Relaxed structures from a DFT study of Ta(HI)(NH)I2 adsorbed on N-terminated ε-TaN(10-11)

They can include metastable forms and reference structures, such as a clean host or a free molecule. Learned potentials proposed many of the starting structures, and made any amorphous part.

A slab (H2I3N49Ta49), relaxed in rev-vdW-DF2 with the first 56 atoms held:
103
Lattice="10.7408 0 0 0 10.4199 0 0 0 27.5" pbc="T T F"
N 3.712 1.023 6
N 9.083 3.628 6
N 3.712 6.233 6
N 9.083 8.838 6
Ta 5.541 0 6.553
Ta 0.17 2.605 6.553
Ta 5.541 5.21 6.553
Ta 0.17 7.815 6.553
Ta 2.224 0 6.961
N 7.594 0.559 6.961
Ta 7.594 2.605 6.961
N 2.224 3.164 6.961
Ta 2.224 5.21 6.961
N 7.594 5.769 6.961
Ta 7.594 7.815 6.961
N 2.224 8.374 6.961
Ta 9.648 0 7.369
Ta 4.277 2.605 7.369
Ta 9.648 5.21 7.369
Ta 4.277 7.815 7.369
N 0.735 1.023 7.922
N 6.106 3.628 7.922
N 0.735 6.233 7.922
N 6.106 8.838 7.922
N 5.292 1.023 8.447
N 10.662 3.628 8.447
N 5.292 6.233 8.447
N 10.662 8.838 8.447
Ta 7.12 0 9
Ta 1.75 2.605 9
Ta 7.12 5.21 9
Ta 1.75 7.815 9
Ta 3.803 0 9.408
N 9.174 0.559 9.408
Ta 9.174 2.605 9.408
N 3.803 3.164 9.408
Ta 3.803 5.21 9.408
N 9.174 5.769 9.408
Ta 9.174 7.815 9.408
N 3.803 8.374 9.408
Ta 0.486 0 9.816
Ta 5.857 2.605 9.816
Ta 0.486 5.21 9.816
Ta 5.857 7.815 9.816
N 2.315 1.023 10.369
N 7.685 3.628 10.369
N 2.315 6.233 10.369
N 7.685 8.838 10.369
N 6.872 1.023 10.894
N 1.501 3.628 10.894
N 6.872 6.233 10.894
N 1.501 8.838 10.894
Ta 8.7 0 11.447
Ta 3.33 2.605 11.447
Ta 8.7 5.21 11.447
Ta 3.33 7.815 11.447
N 0.026 0.568 11.819
Ta 5.39 5.194 11.846
N 5.383 8.362 11.836
Ta 0.015 2.612 11.873
N 5.379 3.154 11.868
N 0.023 5.772 11.866
Ta 0.029 7.81 11.863
Ta 5.391 10.408 11.85
Ta 7.428 2.613 12.284
Ta 2.068 5.203 12.278
Ta 7.437 7.811 12.257
Ta 2.078 10.407 12.26
N 3.907 1.024 12.785
N 9.255 3.647 12.811
N 3.9 6.227 12.768
N 9.266 8.838 12.781
N 8.423 6.227 13.324
N 3.063 8.782 13.314
N 8.427 1.003 13.361
N 3.031 3.574 13.429
Ta 10.306 0.036 13.821
Ta 4.97 2.549 13.927
Ta 10.339 5.233 13.937
Ta 4.99 7.783 13.897
N 1.625 0.513 14.283
N 6.958 3.22 14.303
Ta 6.883 5.222 14.259
N 1.613 5.833 14.309
N 7.015 8.35 14.331
Ta 6.877 10.364 14.294
Ta 1.461 2.576 14.41
Ta 1.578 7.818 14.391
Ta 3.676 5.292 14.641
Ta 9.088 7.868 14.579
Ta 3.757 10.326 14.644
Ta 9.074 2.63 14.659
N 5.389 6.191 15.147
N 5.36 0.922 15.157
N 10.685 3.641 15.188
N 10.665 8.936 15.328
N 2.648 9.142 16.037
H 1.18 1.784 16.205
Ta 1.029 10.326 16.248
I 3.587 3.521 16.778
H 3.042 8.634 16.834
I 8.322 1.005 16.885
I 1.067 0.142 18.93

A slab (H2I3N49Ta49), relaxed in rev-vdW-DF2 with the first 56 atoms held:
103
Lattice="10.7408 0 0 0 10.4199 0 0 0 27.5" pbc="T T F"
N 3.712 1.023 6
N 9.083 3.628 6
N 3.712 6.233 6
N 9.083 8.838 6
Ta 5.541 0 6.553
Ta 0.17 2.605 6.553
Ta 5.541 5.21 6.553
Ta 0.17 7.815 6.553
Ta 2.224 0 6.961
N 7.594 0.559 6.961
Ta 7.594 2.605 6.961
N 2.224 3.164 6.961
Ta 2.224 5.21 6.961
N 7.594 5.769 6.961
Ta 7.594 7.815 6.961
N 2.224 8.374 6.961
Ta 9.648 0 7.369
Ta 4.277 2.605 7.369
Ta 9.648 5.21 7.369
Ta 4.277 7.815 7.369
N 0.735 1.023 7.922
N 6.106 3.628 7.922
N 0.735 6.233 7.922
N 6.106 8.838 7.922
N 5.292 1.023 8.447
N 10.662 3.628 8.447
N 5.292 6.233 8.447
N 10.662 8.838 8.447
Ta 7.12 0 9
Ta 1.75 2.605 9
Ta 7.12 5.21 9
Ta 1.75 7.815 9
Ta 3.803 0 9.408
N 9.174 0.559 9.408
Ta 9.174 2.605 9.408
N 3.803 3.164 9.408
Ta 3.803 5.21 9.408
N 9.174 5.769 9.408
Ta 9.174 7.815 9.408
N 3.803 8.374 9.408
Ta 0.486 0 9.816
Ta 5.857 2.605 9.816
Ta 0.486 5.21 9.816
Ta 5.857 7.815 9.816
N 2.315 1.023 10.369
N 7.685 3.628 10.369
N 2.315 6.233 10.369
N 7.685 8.838 10.369
N 6.872 1.023 10.894
N 1.501 3.628 10.894
N 6.872 6.233 10.894
N 1.501 8.838 10.894
Ta 8.7 0 11.447
Ta 3.33 2.605 11.447
Ta 8.7 5.21 11.447
Ta 3.33 7.815 11.447
N 0.013 0.553 11.841
N 5.393 3.163 11.833
Ta 0.02 7.796 11.844
Ta 0.02 2.599 11.857
Ta 5.388 5.208 11.856
N 0.018 5.756 11.859
N 5.38 8.378 11.857
Ta 5.402 10.412 11.866
Ta 2.062 -0.001 12.265
Ta 7.45 2.601 12.269
Ta 2.071 5.213 12.271
Ta 7.424 7.809 12.279
N 3.898 1.016 12.786
N 9.27 3.635 12.788
N 3.896 6.247 12.8
N 9.271 8.824 12.784
N 8.441 0.982 13.315
N 3.06 3.605 13.354
N 8.4 6.195 13.365
N 3.034 8.816 13.359
Ta 4.946 2.637 13.852
Ta 10.357 5.198 13.928
Ta 4.951 7.812 13.919
Ta 10.352 10.41 13.902
N 1.633 0.573 14.337
Ta 1.494 2.585 14.307
N 7.009 3.15 14.335
Ta 6.851 5.211 14.339
N 1.607 5.81 14.287
Ta 1.474 7.808 14.26
N 7.002 8.416 14.326
Ta 6.975 10.416 14.366
Ta 3.678 0.044 14.592
Ta 9.09 7.854 14.589
Ta 9.108 2.556 14.659
Ta 3.715 5.207 14.656
N 10.704 3.578 15.172
N 5.329 6.228 15.159
N 10.739 8.806 15.158
N 5.313 1.073 15.283
H 4.509 8.955 15.46
N 8.048 1.26 16.006
Ta 6.408 2.393 16.299
H 8.427 0.725 16.793
I 2.913 3.671 16.907
I 7.511 4.833 17.258
I 5.933 1.369 18.782

A slab (H2I3N49Ta49), relaxed in rev-vdW-DF2 with the first 56 atoms held:
103
Lattice="10.7408 0 0 0 10.4199 0 0 0 27.5" pbc="T T F"
N 3.712 1.023 6
N 9.083 3.628 6
N 3.712 6.233 6
N 9.083 8.838 6
Ta 5.541 0 6.553
Ta 0.17 2.605 6.553
Ta 5.541 5.21 6.553
Ta 0.17 7.815 6.553
Ta 2.224 0 6.961
N 7.594 0.559 6.961
Ta 7.594 2.605 6.961
N 2.224 3.164 6.961
Ta 2.224 5.21 6.961
N 7.594 5.769 6.961
Ta 7.594 7.815 6.961
N 2.224 8.374 6.961
Ta 9.648 0 7.369
Ta 4.277 2.605 7.369
Ta 9.648 5.21 7.369
Ta 4.277 7.815 7.369
N 0.735 1.023 7.922
N 6.106 3.628 7.922
N 0.735 6.233 7.922
N 6.106 8.838 7.922
N 5.292 1.023 8.447
N 10.662 3.628 8.447
N 5.292 6.233 8.447
N 10.662 8.838 8.447
Ta 7.12 0 9
Ta 1.75 2.605 9
Ta 7.12 5.21 9
Ta 1.75 7.815 9
Ta 3.803 0 9.408
N 9.174 0.559 9.408
Ta 9.174 2.605 9.408
N 3.803 3.164 9.408
Ta 3.803 5.21 9.408
N 9.174 5.769 9.408
Ta 9.174 7.815 9.408
N 3.803 8.374 9.408
Ta 0.486 0 9.816
Ta 5.857 2.605 9.816
Ta 0.486 5.21 9.816
Ta 5.857 7.815 9.816
N 2.315 1.023 10.369
N 7.685 3.628 10.369
N 2.315 6.233 10.369
N 7.685 8.838 10.369
N 6.872 1.023 10.894
N 1.501 3.628 10.894
N 6.872 6.233 10.894
N 1.501 8.838 10.894
Ta 8.7 0 11.447
Ta 3.33 2.605 11.447
Ta 8.7 5.21 11.447
Ta 3.33 7.815 11.447
N 0.01 0.566 11.845
N 0.021 5.764 11.842
Ta 5.375 10.416 11.849
Ta 0.024 2.603 11.857
N 5.386 3.15 11.852
Ta 5.398 5.193 11.853
Ta 0.018 7.813 11.857
N 5.385 8.367 11.854
Ta 7.443 2.611 12.279
Ta 2.083 5.208 12.263
Ta 7.438 7.813 12.272
Ta 2.055 10.414 12.277
N 3.88 1.026 12.787
N 9.271 3.619 12.798
N 3.911 6.232 12.779
N 9.249 8.845 12.785
N 8.383 0.994 13.358
N 3.081 3.592 13.354
N 8.448 6.2 13.366
N 3.072 8.788 13.379
Ta 4.996 2.554 13.914
Ta 10.365 5.216 13.897
Ta 4.989 7.76 13.907
Ta 10.258 10.402 13.877
N 1.558 0.627 14.289
Ta 1.52 2.668 14.322
N 7.028 3.179 14.341
Ta 6.882 5.187 14.306
N 1.652 5.779 14.268
Ta 1.505 7.78 14.257
N 6.973 8.395 14.293
Ta 6.826 10.393 14.255
Ta 3.713 5.197 14.646
Ta 9.087 7.803 14.645
Ta 9.108 2.62 14.653
Ta 3.63 10.403 14.668
N 10.728 3.67 15.137
N 5.36 0.936 15.159
N 5.347 6.171 15.155
N 0.026 8.803 15.312
N 10.06 1.025 15.773
Ta 1.101 10.256 16.177
H 9.364 0.674 16.454
I 3.237 8.462 16.84
I 2.91 3.645 16.859
I 8.261 6.266 16.853
H 1.021 0.383 17.909

A slab (H2I3N49Ta49), relaxed in rev-vdW-DF2 with the first 56 atoms held:
103
Lattice="10.7408 0 0 0 10.4199 0 0 0 27.5" pbc="T T F"
N 3.712 1.023 6
N 9.083 3.628 6
N 3.712 6.233 6
N 9.083 8.838 6
Ta 5.541 0 6.553
Ta 0.17 2.605 6.553
Ta 5.541 5.21 6.553
Ta 0.17 7.815 6.553
Ta 2.224 0 6.961
N 7.594 0.559 6.961
Ta 7.594 2.605 6.961
N 2.224 3.164 6.961
Ta 2.224 5.21 6.961
N 7.594 5.769 6.961
Ta 7.594 7.815 6.961
N 2.224 8.374 6.961
Ta 9.648 0 7.369
Ta 4.277 2.605 7.369
Ta 9.648 5.21 7.369
Ta 4.277 7.815 7.369
N 0.735 1.023 7.922
N 6.106 3.628 7.922
N 0.735 6.233 7.922
N 6.106 8.838 7.922
N 5.292 1.023 8.447
N 10.662 3.628 8.447
N 5.292 6.233 8.447
N 10.662 8.838 8.447
Ta 7.12 0 9
Ta 1.75 2.605 9
Ta 7.12 5.21 9
Ta 1.75 7.815 9
Ta 3.803 0 9.408
N 9.174 0.559 9.408
Ta 9.174 2.605 9.408
N 3.803 3.164 9.408
Ta 3.803 5.21 9.408
N 9.174 5.769 9.408
Ta 9.174 7.815 9.408
N 3.803 8.374 9.408
Ta 0.486 0 9.816
Ta 5.857 2.605 9.816
Ta 0.486 5.21 9.816
Ta 5.857 7.815 9.816
N 2.315 1.023 10.369
N 7.685 3.628 10.369
N 2.315 6.233 10.369
N 7.685 8.838 10.369
N 6.872 1.023 10.894
N 1.501 3.628 10.894
N 6.872 6.233 10.894
N 1.501 8.838 10.894
Ta 8.7 0 11.447
Ta 3.33 2.605 11.447
Ta 8.7 5.21 11.447
Ta 3.33 7.815 11.447
N 0.011 0.571 11.846
Ta 5.399 5.186 11.849
N 5.376 8.364 11.848
Ta 0.022 2.61 11.86
N 5.39 3.146 11.857
N 0.016 5.763 11.854
Ta 0.028 7.808 11.864
Ta 5.38 10.411 11.855
Ta 7.449 2.609 12.273
Ta 2.074 5.208 12.267
Ta 7.433 7.809 12.265
Ta 2.061 10.413 12.275
N 3.886 1.025 12.79
N 9.269 3.624 12.803
N 3.916 6.221 12.784
N 9.257 8.842 12.783
N 3.068 3.606 13.326
N 8.422 6.212 13.339
N 8.396 0.999 13.371
N 3.064 8.787 13.395
Ta 10.271 0.005 13.883
Ta 4.996 2.585 13.924
Ta 10.347 5.244 13.925
Ta 4.995 7.779 13.903
N 1.591 0.638 14.277
Ta 1.528 2.687 14.334
N 7.02 3.185 14.327
Ta 6.88 5.194 14.267
N 1.672 5.782 14.315
Ta 1.478 7.793 14.3
N 7.002 8.375 14.329
Ta 6.832 10.388 14.254
Ta 3.735 5.202 14.587
Ta 9.112 7.858 14.587
Ta 9.092 2.642 14.667
Ta 3.648 10.407 14.667
N 10.727 3.673 15.141
N 5.365 0.942 15.158
N 5.383 6.172 15.156
N 10.725 8.836 15.365
N 9.989 1.044 15.783
H 9.228 0.514 16.244
Ta 1.101 10.342 16.174
I 3.255 8.541 16.884
I 2.364 2.329 17.223
I 0.027 9.65 18.855
H 9.589 0.374 19.031

A slab (H2I3N49Ta49), relaxed in rev-vdW-DF2 with the first 56 atoms held:
103
Lattice="10.7408 0 0 0 10.4199 0 0 0 27.5" pbc="T T F"
N 3.712 1.023 6
N 9.083 3.628 6
N 3.712 6.233 6
N 9.083 8.838 6
Ta 5.541 0 6.553
Ta 0.17 2.605 6.553
Ta 5.541 5.21 6.553
Ta 0.17 7.815 6.553
Ta 2.224 0 6.961
N 7.594 0.559 6.961
Ta 7.594 2.605 6.961
N 2.224 3.164 6.961
Ta 2.224 5.21 6.961
N 7.594 5.769 6.961
Ta 7.594 7.815 6.961
N 2.224 8.374 6.961
Ta 9.648 0 7.369
Ta 4.277 2.605 7.369
Ta 9.648 5.21 7.369
Ta 4.277 7.815 7.369
N 0.735 1.023 7.922
N 6.106 3.628 7.922
N 0.735 6.233 7.922
N 6.106 8.838 7.922
N 5.292 1.023 8.447
N 10.662 3.628 8.447
N 5.292 6.233 8.447
N 10.662 8.838 8.447
Ta 7.12 0 9
Ta 1.75 2.605 9
Ta 7.12 5.21 9
Ta 1.75 7.815 9
Ta 3.803 0 9.408
N 9.174 0.559 9.408
Ta 9.174 2.605 9.408
N 3.803 3.164 9.408
Ta 3.803 5.21 9.408
N 9.174 5.769 9.408
Ta 9.174 7.815 9.408
N 3.803 8.374 9.408
Ta 0.486 0 9.816
Ta 5.857 2.605 9.816
Ta 0.486 5.21 9.816
Ta 5.857 7.815 9.816
N 2.315 1.023 10.369
N 7.685 3.628 10.369
N 2.315 6.233 10.369
N 7.685 8.838 10.369
N 6.872 1.023 10.894
N 1.501 3.628 10.894
N 6.872 6.233 10.894
N 1.501 8.838 10.894
Ta 8.7 0 11.447
Ta 3.33 2.605 11.447
Ta 8.7 5.21 11.447
Ta 3.33 7.815 11.447
N 0.022 0.554 11.85
Ta 0.008 2.599 11.849
Ta 0.021 7.805 11.847
N 5.402 8.398 11.812
Ta 5.384 0.012 11.868
N 5.38 3.165 11.866
Ta 5.381 5.208 11.863
N 0.005 5.761 11.857
Ta 2.08 0.006 12.273
Ta 7.427 2.61 12.268
Ta 2.057 5.21 12.272
Ta 7.452 7.811 12.262
N 3.888 1.028 12.823
N 9.252 3.623 12.795
N 3.892 6.238 12.803
N 9.286 8.84 12.775
N 8.428 0.987 13.296
N 3.064 8.802 13.306
N 3.029 3.595 13.366
N 8.414 6.18 13.387
Ta 5.003 7.832 13.843
Ta 10.322 5.162 13.913
Ta 10.369 10.395 13.921
Ta 4.973 2.591 13.957
N 1.617 0.604 14.284
Ta 1.468 2.59 14.256
N 6.947 3.236 14.284
Ta 6.818 5.228 14.324
N 1.572 5.793 14.276
N 7.019 8.435 14.275
Ta 6.913 0.032 14.362
Ta 1.586 7.809 14.375
Ta 9.055 2.513 14.614
Ta 9.088 7.872 14.628
Ta 3.645 5.266 14.654
Ta 3.714 10.305 14.673
N 5.326 0.97 15.187
N 10.706 3.522 15.153
N 10.737 8.784 15.181
N 5.324 6.31 15.291
H 7.946 1.247 15.659
N 2.73 8.953 16.058
Ta 4.135 7.572 16.48
I 8.663 5.929 16.687
H 2.06 9.3 16.762
I 2.836 5.306 17.461
I 5.984 8.706 18.047
